Relaxed structures from a DFT study of La in place of Hf paired with a vacancy of O at the 180° domain wall on (010) in polar orthorhombic (Pca21) HfO2

They can include metastable forms and reference structures, such as a clean host or a free molecule. Learned potentials proposed many of the starting structures, and made any amorphous part.

The defect with the wall at one place (Hf55LaO111, charge +1), relaxed in r2SCAN+rVV10:
167
Lattice="5.0433 5.2312 0 -5.0433 5.2312 0 0.0001 0.0002 35.0619" pbc="T T T"
O -1.242 1.365 0.259
O -3.763 6.479 0.259
O 1.28 6.479 0.259
O -1.242 6.597 0.259
Hf 0.055 2.796 1.183
Hf -2.467 5.048 1.183
Hf 2.576 5.048 1.183
Hf 0.055 8.027 1.183
O -3.111 3.275 2.124
O 1.932 3.275 2.124
O -0.59 4.569 2.124
O -0.59 9.8 2.124
O -0.588 1.95 2.908
O -3.11 5.892 2.908
O 1.933 5.892 2.908
O -0.588 7.182 2.908
Hf 0.059 0.176 3.858
Hf 0.059 5.407 3.858
Hf -2.463 7.666 3.857
Hf 2.58 7.666 3.857
O -1.209 3.857 4.792
O -3.731 3.984 4.792
O 1.312 3.984 4.793
O -1.209 9.089 4.792
O 1.313 1.369 5.231
O -1.208 6.472 5.231
O 3.835 6.472 5.231
O 1.313 6.601 5.231
Hf 0.053 2.789 6.161
Hf -2.469 5.051 6.161
Hf 2.575 5.051 6.161
Hf 0.053 8.021 6.161
O -3.122 3.278 7.116
O 1.921 3.278 7.117
O -0.601 4.561 7.117
O -0.601 9.793 7.116
O -0.608 1.952 7.9
O -3.13 5.886 7.9
O 1.913 5.886 7.9
O -0.608 7.184 7.9
Hf 0.031 0.178 8.836
Hf 0.03 5.41 8.836
Hf -2.491 7.66 8.836
Hf 2.552 7.66 8.836
O 1.251 3.86 9.763
O -1.27 3.978 9.763
O 3.773 3.978 9.763
O 1.252 9.091 9.763
O 1.28 1.367 10.227
O -1.242 6.47 10.227
O 3.801 6.471 10.226
O 1.28 6.597 10.227
Hf -0.026 2.793 11.12
Hf -2.548 5.044 11.122
Hf 2.496 5.044 11.121
Hf -0.026 8.023 11.123
O -1.905 3.275 12.092
O 3.136 3.274 12.091
O 0.617 4.56 12.095
O 0.614 9.792 12.091
O 0.591 1.946 12.871
O -1.933 5.884 12.875
O 3.114 5.887 12.872
O 0.589 7.179 12.873
Hf -0.064 0.176 13.794
Hf -0.066 5.4 13.799
Hf -2.589 7.663 13.794
Hf 2.459 7.663 13.796
O 1.202 3.845 14.765
O -1.315 3.98 14.77
O 3.724 3.983 14.759
O 1.206 9.088 14.756
O 1.188 1.237 15.202
O 1.191 6.465 15.194
O -1.334 6.604 15.196
O 3.712 6.603 15.194
Hf -0.067 2.778 16.117
Hf 2.456 5.05 16.1
Hf -2.594 5.053 16.107
Hf -0.072 8.029 16.087
O -1.925 3.29 17.1
O 3.123 3.289 17.112
O 0.59 4.544 17.089
O 0.574 9.791 17.085
O 3.103 5.876 17.844
O 0.583 7.167 17.829
O 0.577 1.938 17.899
O -1.953 5.905 17.855
Hf -0.084 0.154 18.805
Hf -0.079 5.442 18.751
Hf 2.413 7.648 18.758
Hf -2.603 7.677 18.795
O 1.186 3.911 19.714
O -1.326 3.987 19.722
O 1.216 9.103 19.668
O 3.707 3.977 19.806
O 1.151 6.459 20.21
O -1.367 6.606 20.182
O 3.667 6.611 20.166
O 1.144 1.314 20.323
Hf -0.161 2.89 20.931
Hf -2.581 5.063 21.138
Hf -0.07 7.994 21.121
Hf 2.434 5.038 21.151
O 0.717 9.693 21.938
O -1.797 3.35 22.178
O 3.224 3.384 22.25
O 0.644 4.361 22.174
O 2.984 6.029 22.797
O -2.166 5.988 22.908
O 0.491 7.16 22.909
La -0.012 0.108 23.811
Hf -0.026 5.358 23.895
Hf 2.44 7.682 23.902
Hf -2.381 7.745 24.039
O 1.198 3.81 24.757
O -1.314 4.045 24.849
O 3.72 3.962 25.02
O 1.27 8.949 25.009
O 1.231 6.375 25.215
O 1.325 1.375 25.291
O -1.357 1.487 25.292
O -1.213 6.59 25.277
Hf -0.025 2.795 26.262
Hf -2.546 5.064 26.283
Hf 2.486 5.097 26.314
Hf -0.015 7.986 26.342
O -4.378 4.57 27.234
O 0.675 4.553 27.203
O -1.829 3.344 27.264
O -1.846 8.542 27.281
O -1.808 5.946 27.941
O 0.677 1.935 27.958
O 3.222 5.941 27.958
O 0.743 7.13 27.96
Hf 0.001 0.179 28.966
Hf -0.001 5.397 28.966
Hf -2.532 7.678 28.97
Hf 2.542 7.691 28.975
O 1.246 3.854 29.884
O -1.268 4.011 29.903
O 3.773 4.009 29.898
O 1.252 9.079 29.884
O -1.257 1.385 30.316
O -3.782 6.47 30.317
O 1.263 6.471 30.314
O -1.255 6.608 30.304
Hf -0.009 2.796 31.287
Hf -2.534 5.057 31.285
Hf 2.511 5.059 31.28
Hf -0.011 8.025 31.277
O -1.879 3.278 32.214
O -4.4 4.568 32.213
O 0.645 4.569 32.214
O -1.883 8.506 32.21
O 0.659 1.948 32.992
O -1.861 5.899 32.99
O 3.182 5.898 32.99
O 0.658 7.181 32.989
Hf 0.009 0.179 33.956
Hf 0.01 5.412 33.956
Hf -2.512 7.668 33.955
Hf 2.53 7.666 33.956
O -1.213 3.862 34.859
O -3.735 3.984 34.86
O 1.309 3.984 34.86
O -1.213 9.093 34.859

The defect with the wall at one place (Hf55LaO111, charge +1), relaxed in r2SCAN+rVV10:
167
Lattice="5.0433 5.2312 0 -5.0433 5.2312 0 0.0001 0.0002 35.0619" pbc="T T T"
O -1.219 1.367 0.218
O -3.741 6.471 0.217
O 1.303 6.471 0.218
O -1.219 6.598 0.218
Hf 0.087 2.793 1.112
Hf -2.435 5.045 1.113
Hf 2.609 5.045 1.113
Hf 0.087 8.023 1.114
O -3.075 3.274 2.082
O 1.966 3.276 2.084
O -0.556 4.56 2.086
O -0.553 9.793 2.082
O -0.53 1.947 2.862
O -3.053 5.888 2.863
O 1.993 5.884 2.866
O -0.529 7.179 2.865
Hf 0.125 0.176 3.786
Hf 0.126 5.4 3.791
Hf -2.398 7.663 3.787
Hf 2.65 7.663 3.785
O -1.145 9.088 4.747
O -1.142 3.845 4.756
O -3.663 3.983 4.75
O 1.376 3.981 4.761
O -1.127 1.237 5.194
O -1.13 6.465 5.185
O -3.651 6.603 5.186
O 1.395 6.604 5.188
Hf 0.128 2.778 6.109
Hf -2.395 5.05 6.091
Hf 2.655 5.053 6.098
Hf 0.133 8.029 6.078
O -3.062 3.289 7.103
O 1.986 3.289 7.091
O -0.529 4.544 7.081
O -0.513 9.791 7.077
O -3.042 5.875 7.836
O 2.014 5.905 7.847
O -0.521 7.167 7.821
O -0.515 1.938 7.89
Hf 0.14 5.442 8.743
Hf -2.352 7.647 8.75
Hf 0.145 0.153 8.797
Hf 2.664 7.677 8.786
O -1.124 3.911 9.707
O 1.386 3.986 9.713
O -1.155 9.102 9.659
O -3.645 3.976 9.797
O -1.089 6.459 10.202
O -3.605 6.61 10.159
O 1.428 6.606 10.175
O -1.083 1.314 10.31
Hf 0.223 2.89 10.923
Hf -2.372 5.038 11.143
Hf 2.643 5.063 11.13
Hf 0.132 7.994 11.112
O -0.649 9.699 11.924
O 1.863 3.349 12.167
O -3.16 3.383 12.24
O -0.579 4.362 12.166
O -2.919 6.027 12.791
O 2.234 5.988 12.9
O -0.429 7.163 12.901
La 0.071 0.109 13.803
Hf 0.083 5.359 13.889
Hf -2.38 7.682 13.895
Hf 2.441 7.745 14.031
O -1.14 3.813 14.749
O 1.372 4.046 14.839
O -3.661 3.962 15.011
O -1.211 8.951 14.999
O -1.172 6.378 15.209
O -1.265 1.378 15.283
O 1.416 1.487 15.283
O 1.273 6.59 15.269
Hf 0.085 2.797 16.254
Hf -2.427 5.097 16.305
Hf 2.606 5.065 16.273
Hf 0.074 7.987 16.333
O -0.615 4.555 17.194
O -0.604 9.804 17.224
O -3.137 3.312 17.272
O 1.89 3.345 17.255
O -3.162 5.942 17.949
O 1.869 5.947 17.933
O -0.616 1.937 17.95
O -0.681 7.132 17.953
Hf 0.059 0.179 18.958
Hf 0.061 5.398 18.957
Hf -2.482 7.692 18.965
Hf 2.592 7.679 18.961
O -1.186 3.856 19.875
O -3.712 4.01 19.889
O 1.328 4.012 19.893
O -1.192 9.081 19.874
O 1.317 1.385 20.306
O -1.203 6.473 20.304
O 3.842 6.471 20.308
O 1.315 6.609 20.295
Hf 0.069 2.798 21.277
Hf -2.451 5.06 21.271
Hf 2.594 5.058 21.275
Hf 0.071 8.026 21.268
O -3.1 3.276 22.2
O 1.94 3.279 22.204
O -0.584 4.57 22.205
O -0.583 9.8 22.203
O -0.598 1.949 22.982
O -3.121 5.899 22.98
O 1.922 5.9 22.98
O -0.597 7.182 22.98
Hf 0.051 0.18 23.947
Hf 0.051 5.413 23.947
Hf -2.469 7.667 23.946
Hf 2.573 7.668 23.946
O 1.273 3.862 24.849
O 1.273 9.094 24.849
O -1.248 3.985 24.85
O 3.795 3.985 24.85
O 1.302 1.366 25.311
O -1.22 6.481 25.311
O 3.823 6.48 25.311
O 1.302 6.598 25.311
Hf 0.006 2.797 26.235
Hf -2.516 5.049 26.236
Hf 2.527 5.049 26.235
Hf 0.006 8.028 26.236
O -1.871 3.276 27.177
O -4.392 4.569 27.177
O 0.651 4.569 27.177
O -1.871 8.507 27.177
O 0.649 1.951 27.96
O -1.873 5.893 27.96
O 3.17 5.893 27.96
O 0.648 7.182 27.96
Hf 0.002 0.177 28.91
Hf 0.002 5.408 28.91
Hf -2.52 7.667 28.91
Hf 2.523 7.667 28.91
O 1.27 3.858 29.845
O -1.252 3.985 29.845
O 3.792 3.985 29.845
O 1.27 9.09 29.845
O -1.253 1.37 30.284
O -3.774 6.472 30.284
O 1.269 6.472 30.284
O -1.253 6.601 30.284
Hf 0.008 2.79 31.214
Hf -2.514 5.052 31.214
Hf 2.529 5.052 31.214
Hf 0.008 8.021 31.214
O -1.86 3.279 32.169
O -4.382 4.562 32.169
O 0.662 4.562 32.169
O -1.86 8.51 32.169
O 0.669 1.953 32.953
O -1.852 5.887 32.952
O 3.19 5.887 32.953
O 0.669 7.184 32.953
Hf 0.03 0.179 33.889
Hf 0.03 5.411 33.889
Hf -2.491 7.66 33.889
Hf 2.551 7.66 33.889
O -1.191 3.861 34.816
O -3.713 3.978 34.816
O 1.33 3.978 34.816
O -1.191 9.091 34.816

The defect with the wall at one place (Hf55LaO111, charge +1), relaxed in r2SCAN+rVV10:
167
Lattice="5.0433 5.2312 0 -5.0433 5.2312 0 0.0001 0.0002 35.0619" pbc="T T T"
O -1.268 1.366 0.24
O -3.789 6.476 0.239
O 1.254 6.476 0.239
O -1.268 6.598 0.24
Hf 0.03 2.794 1.151
Hf -2.491 5.048 1.15
Hf 2.552 5.048 1.15
Hf 0.03 8.025 1.15
O -3.137 3.276 2.105
O 1.906 3.276 2.105
O -0.616 4.565 2.105
O -0.616 9.797 2.105
O -0.608 1.952 2.889
O -3.129 5.889 2.889
O 1.914 5.889 2.888
O -0.608 7.183 2.889
Hf 0.038 0.175 3.825
Hf 0.038 5.407 3.825
Hf -2.483 7.665 3.825
Hf 2.56 7.664 3.825
O -1.235 3.858 4.773
O -3.756 3.982 4.773
O 1.287 3.982 4.773
O -1.234 9.088 4.774
O 1.296 1.369 5.212
O -1.226 6.469 5.212
O 3.817 6.47 5.212
O 1.296 6.6 5.212
Hf 0.031 2.788 6.127
Hf -2.491 5.05 6.129
Hf 2.553 5.051 6.129
Hf 0.031 8.018 6.131
O -3.144 3.278 7.096
O 1.898 3.279 7.096
O -0.625 4.558 7.1
O -0.624 9.789 7.098
O -0.624 1.954 7.879
O -3.149 5.883 7.881
O 1.898 5.882 7.882
O -0.625 7.184 7.882
Hf 0.012 0.181 8.802
Hf 0.013 5.406 8.808
Hf -2.513 7.656 8.802
Hf 2.537 7.659 8.803
O 1.234 3.854 9.743
O -1.284 3.971 9.75
O 3.754 3.974 9.739
O 1.237 9.096 9.736
O 1.263 1.369 10.215
O -1.261 6.467 10.208
O 3.785 6.468 10.206
O 1.264 6.603 10.207
Hf -0.044 2.786 11.104
Hf -2.571 5.045 11.093
Hf 2.479 5.043 11.086
Hf -0.049 8.035 11.072
O -1.93 3.271 12.067
O 3.116 3.272 12.079
O 0.584 4.562 12.055
O 0.569 9.808 12.053
O 3.089 5.861 12.848
O 0.569 7.182 12.834
O 0.564 1.951 12.9
O -1.966 5.891 12.858
Hf -0.073 5.446 13.737
Hf 2.419 7.643 13.745
Hf -0.078 0.156 13.791
Hf -2.597 7.673 13.781
O 1.224 9.108 14.647
O 1.192 3.917 14.694
O -1.319 3.981 14.699
O 3.713 3.97 14.785
O 1.16 6.463 15.198
O -1.357 6.601 15.171
O 3.676 6.605 15.156
O 1.156 1.319 15.306
Hf -0.153 2.89 15.911
Hf 2.441 5.036 16.133
Hf -2.574 5.062 16.121
Hf -0.064 7.994 16.104
O 0.716 9.701 16.913
O -1.796 3.347 17.157
O 3.227 3.382 17.23
O 0.646 4.362 17.154
O 2.979 6.024 17.784
O -2.161 5.986 17.891
O 0.494 7.165 17.893
La -0.01 0.106 18.794
Hf -0.021 5.359 18.878
Hf 2.444 7.681 18.885
Hf -2.378 7.744 19.021
O 1.201 3.811 19.738
O -1.31 4.045 19.83
O 3.722 3.961 20.002
O 1.273 8.95 19.99
O 1.234 6.376 20.199
O -1.353 1.486 20.273
O -3.716 6.606 20.271
O -1.211 6.59 20.259
Hf -0.023 2.795 21.244
Hf -2.544 5.064 21.265
Hf 2.489 5.096 21.296
Hf -0.012 7.986 21.324
O -1.825 3.345 22.247
O -4.375 4.569 22.217
O 0.678 4.552 22.186
O -1.842 8.544 22.265
O 0.678 1.934 22.938
O -1.807 5.947 22.922
O 3.224 5.942 22.938
O 0.744 7.129 22.941
Hf -0.002 0.177 23.948
Hf -0.004 5.395 23.947
Hf -2.535 7.679 23.951
Hf 2.54 7.692 23.956
O 1.242 3.85 24.872
O -1.272 4.015 24.89
O 3.769 4.014 24.886
O 1.248 9.075 24.871
O -1.258 1.391 25.294
O -3.784 6.464 25.295
O 1.261 6.465 25.292
O -1.256 6.615 25.282
Hf -0.009 2.793 26.272
Hf -2.535 5.061 26.27
Hf 2.511 5.062 26.266
Hf -0.011 8.022 26.262
O -1.857 3.294 27.219
O -4.378 4.552 27.218
O 0.667 4.553 27.219
O -1.861 8.522 27.215
O 0.673 1.929 27.956
O -1.847 5.919 27.954
O 3.196 5.918 27.954
O 0.671 7.162 27.954
Hf -0.01 0.172 28.941
Hf -0.01 5.405 28.941
Hf -2.531 7.676 28.94
Hf 2.51 7.674 28.94
O 1.244 3.851 29.871
O -1.277 3.996 29.871
O 3.766 3.996 29.87
O 1.244 9.082 29.871
O -1.273 1.375 30.299
O -3.794 6.471 30.299
O 1.249 6.471 30.299
O -1.272 6.606 30.299
Hf -0.022 2.792 31.249
Hf -2.543 5.053 31.249
Hf 2.5 5.053 31.249
Hf -0.022 8.024 31.25
O -1.895 3.277 32.192
O 3.149 3.277 32.192
O 0.627 4.568 32.193
O 0.627 9.799 32.193
O 0.634 1.951 32.973
O -1.887 5.894 32.973
O 3.156 5.894 32.973
O 0.634 7.182 32.973
Hf -0.014 0.179 33.923
Hf -0.014 5.41 33.923
Hf -2.535 7.664 33.923
Hf 2.508 7.665 33.923
O -1.239 3.862 34.84
O -3.761 3.981 34.84
O 1.283 3.981 34.84
O -1.239 9.093 34.84

The defect with the wall at one place (Hf55LaO111, charge +1), relaxed in r2SCAN+rVV10:
167
Lattice="5.0433 5.2312 0 -5.0433 5.2312 0 0.0001 0.0002 35.0619" pbc="T T T"
O -1.269 1.368 0.239
O -3.791 6.479 0.239
O 1.252 6.479 0.239
O -1.269 6.599 0.239
Hf 0.027 2.797 1.152
Hf -2.494 5.051 1.152
Hf 2.549 5.051 1.152
Hf 0.027 8.028 1.151
O -3.143 3.281 2.107
O 1.9 3.281 2.107
O -0.621 4.568 2.106
O -0.622 9.799 2.107
O -0.614 1.956 2.888
O -3.135 5.894 2.888
O 1.908 5.894 2.888
O -0.614 7.187 2.887
Hf 0.033 0.18 3.826
Hf 0.033 5.412 3.825
Hf -2.488 7.671 3.826
Hf 2.555 7.67 3.826
O -1.241 3.86 4.778
O -3.762 3.991 4.779
O 1.281 3.991 4.779
O -1.24 9.091 4.779
O 1.289 1.381 5.209
O -1.233 6.47 5.209
O 3.811 6.47 5.21
O 1.289 6.613 5.209
Hf 0.021 2.792 6.132
Hf -2.501 5.061 6.132
Hf 2.542 5.061 6.134
Hf 0.02 8.022 6.134
O -3.18 3.303 7.12
O 1.864 3.302 7.12
O -0.658 4.551 7.118
O 4.386 4.55 7.12
O -0.652 1.948 7.866
O -3.175 5.91 7.864
O 1.872 5.907 7.865
O -0.654 7.176 7.865
Hf 0.015 0.184 8.805
Hf 0.012 5.409 8.808
Hf -2.509 7.671 8.808
Hf 2.537 7.677 8.809
O -1.261 3.862 9.775
O -3.784 4 9.768
O 1.26 3.988 9.773
O -1.258 9.094 9.776
O 1.277 1.379 10.211
O -1.244 6.475 10.207
O 3.8 6.473 10.211
O 1.275 6.61 10.196
Hf 0.007 2.789 11.128
Hf -2.515 5.062 11.124
Hf 2.531 5.051 11.103
Hf 0.013 8.03 11.105
O -3.148 3.275 12.059
O 1.879 3.287 12.094
O -0.648 4.565 12.09
O 4.393 4.566 12.118
O 1.846 5.897 12.846
O -0.625 1.96 12.904
O -3.162 5.888 12.91
O -0.65 7.21 12.871
Hf 0.004 0.15 13.825
Hf -0.015 5.453 13.766
Hf 2.487 7.625 13.763
Hf -2.531 7.677 13.802
O 1.203 3.913 14.698
O -1.312 3.981 14.699
O 1.242 9.057 14.65
O 3.727 3.948 14.779
O -1.286 6.464 15.203
O 3.75 6.457 15.206
O 1.237 6.571 15.227
O 1.241 1.443 15.289
Hf -0.151 2.89 15.906
Hf -2.572 5.048 16.129
Hf 2.455 5.02 16.144
Hf -0.053 7.996 16.102
O 0.625 9.8 16.825
O -1.85 3.306 17.132
O 0.598 4.375 17.14
O 3.192 3.345 17.211
O 2.926 5.972 17.839
O -2.182 5.949 17.912
O 0.472 7.21 17.925
La 0.006 0.091 18.798
Hf -0.001 5.362 18.886
Hf 2.455 7.665 18.901
Hf -2.364 7.726 19.022
O 1.223 3.812 19.732
O -1.286 4.03 19.82
O 3.741 3.942 20
O 1.294 8.951 19.994
O 1.247 6.382 20.218
O -1.33 1.469 20.279
O -3.702 6.605 20.272
O -1.198 6.571 20.268
Hf -0.005 2.79 21.242
Hf -2.526 5.056 21.264
Hf 2.507 5.085 21.295
Hf 0.003 7.98 21.326
O -1.813 3.336 22.242
O 0.69 4.548 22.183
O -4.364 4.565 22.215
O -1.832 8.535 22.265
O 0.687 1.929 22.939
O -1.8 5.938 22.926
O 3.23 5.935 22.939
O 0.748 7.128 22.949
Hf 0.009 0.172 23.948
Hf 0.007 5.39 23.948
Hf -2.524 7.673 23.954
Hf 2.55 7.687 23.956
O 1.252 3.846 24.871
O -1.263 4.01 24.889
O 3.778 4.008 24.885
O 1.258 9.072 24.871
O -1.249 1.386 25.293
O -3.775 6.46 25.295
O 1.272 6.462 25.293
O -1.246 6.609 25.283
Hf -0.001 2.79 26.272
Hf -2.526 5.056 26.271
Hf 2.52 5.058 26.266
Hf -0.002 8.018 26.262
O -1.85 3.29 27.218
O -4.372 4.55 27.217
O 0.673 4.551 27.218
O -1.854 8.518 27.214
O 0.678 1.926 27.956
O -1.843 5.916 27.954
O 3.201 5.916 27.954
O 0.677 7.159 27.954
Hf -0.006 0.17 28.941
Hf -0.005 5.403 28.941
Hf -2.527 7.674 28.941
Hf 2.515 7.673 28.941
O 1.248 3.85 29.87
O -1.274 3.995 29.87
O 3.769 3.995 29.87
O 1.248 9.081 29.871
O -1.269 1.373 30.298
O -3.79 6.471 30.299
O 1.253 6.471 30.299
O -1.269 6.605 30.299
Hf -0.02 2.793 31.249
Hf -2.541 5.053 31.249
Hf 2.502 5.052 31.25
Hf -0.019 8.024 31.25
O -1.893 3.277 32.192
O 3.15 3.277 32.192
O 0.628 4.569 32.192
O 0.628 9.8 32.192
O 0.634 1.951 32.972
O -1.888 5.895 32.972
O 3.155 5.895 32.973
O 0.634 7.183 32.972
Hf -0.015 0.181 33.923
Hf -0.015 5.412 33.923
Hf -2.536 7.666 33.924
Hf 2.507 7.666 33.924
O -1.241 3.865 34.84
O -3.762 3.983 34.84
O 1.281 3.983 34.84
O -1.241 9.096 34.84

The defect with the wall at one place (Hf55LaO111, charge +1), relaxed in r2SCAN+rVV10:
167
Lattice="5.0433 5.2312 0 -5.0433 5.2312 0 0.0001 0.0002 35.0619" pbc="T T T"
O -1.22 1.368 0.236
O -3.742 6.476 0.236
O 1.302 6.476 0.236
O -1.22 6.599 0.236
Hf 0.082 2.795 1.145
Hf -2.44 5.048 1.145
Hf 2.603 5.048 1.145
Hf 0.082 8.027 1.145
O -3.082 3.276 2.101
O 1.961 3.277 2.102
O -0.561 4.565 2.102
O -0.561 9.797 2.102
O -0.545 1.95 2.882
O -3.067 5.891 2.882
O 1.976 5.891 2.882
O -0.545 7.181 2.882
Hf 0.109 0.174 3.819
Hf 0.109 5.405 3.818
Hf -2.413 7.666 3.818
Hf 2.63 7.666 3.818
O -1.159 3.853 4.773
O -3.681 3.987 4.773
O 1.362 3.987 4.773
O -1.159 9.083 4.774
O -1.151 1.233 5.203
O -1.151 6.464 5.203
O -3.672 6.606 5.203
O 1.371 6.605 5.204
Hf 0.107 2.786 6.124
Hf -2.414 5.053 6.125
Hf 2.63 5.053 6.125
Hf 0.107 8.015 6.127
O -3.087 3.293 7.113
O 1.954 3.294 7.115
O -0.568 4.542 7.117
O -0.565 9.775 7.113
O -0.552 1.933 7.856
O -3.075 5.902 7.856
O 1.972 5.899 7.859
O -0.55 7.165 7.858
Hf 0.122 0.173 8.797
Hf 0.124 5.396 8.802
Hf -2.401 7.666 8.799
Hf 2.647 7.666 8.797
O -1.144 3.839 9.774
O -3.666 3.988 9.766
O 1.374 3.986 9.779
O -1.147 9.083 9.764
O -1.128 1.232 10.202
O -1.13 6.46 10.193
O -3.652 6.607 10.195
O 1.394 6.608 10.196
Hf 0.125 2.776 11.123
Hf -2.398 5.05 11.106
Hf 2.652 5.054 11.113
Hf 0.13 8.027 11.092
O -3.068 3.288 12.114
O 1.983 3.288 12.104
O -0.536 4.543 12.095
O -0.519 9.791 12.09
O -0.537 7.166 12.833
O -0.522 1.938 12.903
O -3.054 5.872 12.851
O 2.002 5.906 12.858
Hf 0.129 0.15 13.813
Hf 0.126 5.445 13.756
Hf -2.368 7.642 13.763
Hf 2.651 7.677 13.8
O -1.14 3.919 14.721
O 1.37 3.984 14.713
O -1.171 9.095 14.665
O -3.66 3.968 14.806
O -1.104 6.46 15.226
O -3.622 6.593 15.181
O 1.407 6.608 15.187
O -1.109 1.326 15.31
Hf 0.213 2.886 15.927
Hf 2.624 5.062 16.137
Hf 0.11 8.001 16.127
Hf -2.385 5.03 16.152
O -0.628 9.753 16.896
O 1.896 3.318 17.131
O -3.175 3.382 17.248
O -0.584 4.333 17.187
O -2.882 6.009 17.835
O 2.143 5.951 17.901
O -0.446 7.208 17.945
La -4.956 5.308 18.811
Hf -0.003 5.375 18.912
Hf -2.437 7.701 18.919
Hf 2.389 7.699 19.028
O 1.203 3.868 19.769
O -1.328 3.999 19.789
O 3.701 3.909 19.956
O 1.247 8.976 20.048
O -1.285 1.416 20.213
O 1.373 1.445 20.332
O -1.227 6.459 20.27
O 1.226 6.51 20.285
Hf -0.002 2.8 21.245
Hf -2.535 5.067 21.292
Hf 2.493 5.068 21.256
Hf -0.084 7.977 21.337
O -1.84 3.324 22.22
O -4.416 4.58 22.215
O 0.658 4.575 22.175
O 3.149 3.308 22.259
O 3.19 5.939 22.919
O 0.652 1.952 22.96
O -1.834 5.94 22.952
O 0.68 7.163 22.981
Hf -0.018 0.184 23.945
Hf 2.524 7.689 23.945
Hf -0.003 5.399 23.954
Hf -2.545 7.679 23.973
O 1.239 3.856 24.876
O -1.276 4.01 24.88
O 3.763 4.011 24.881
O 1.247 9.084 24.871
O -1.268 1.392 25.287
O -3.789 6.468 25.301
O 1.262 6.467 25.297
O -1.258 6.612 25.297
Hf -0.014 2.793 26.272
Hf -2.532 5.061 26.268
Hf 2.513 5.065 26.269
Hf -0.005 8.024 26.262
O -1.855 3.296 27.216
O -4.375 4.554 27.216
O 0.669 4.554 27.217
O -1.855 8.525 27.213
O 0.68 1.934 27.956
O -1.842 5.915 27.957
O 3.208 5.919 27.954
O 0.682 7.165 27.953
Hf 0.007 0.175 28.941
Hf 0.005 5.408 28.94
Hf -2.515 7.676 28.939
Hf 2.527 7.675 28.941
O 1.265 3.854 29.869
O -1.256 3.995 29.869
O 3.787 3.996 29.868
O 1.265 9.085 29.869
O -1.251 1.376 30.298
O -3.772 6.472 30.298
O 1.271 6.472 30.297
O -1.251 6.609 30.298
Hf 0.005 2.793 31.247
Hf -2.517 5.055 31.247
Hf 2.526 5.055 31.247
Hf 0.004 8.024 31.248
O -1.863 3.28 32.19
O -4.385 4.568 32.19
O 0.658 4.568 32.19
O -1.863 8.511 32.19
O 0.671 1.953 32.97
O -1.85 5.894 32.97
O 3.193 5.894 32.97
O 0.671 7.184 32.97
Hf 0.029 0.181 33.921
Hf 0.029 5.412 33.921
Hf -2.493 7.665 33.921
Hf 2.55 7.665 33.921
O -1.192 3.862 34.835
O -3.714 3.983 34.836
O 1.33 3.983 34.836
O -1.192 9.093 34.835
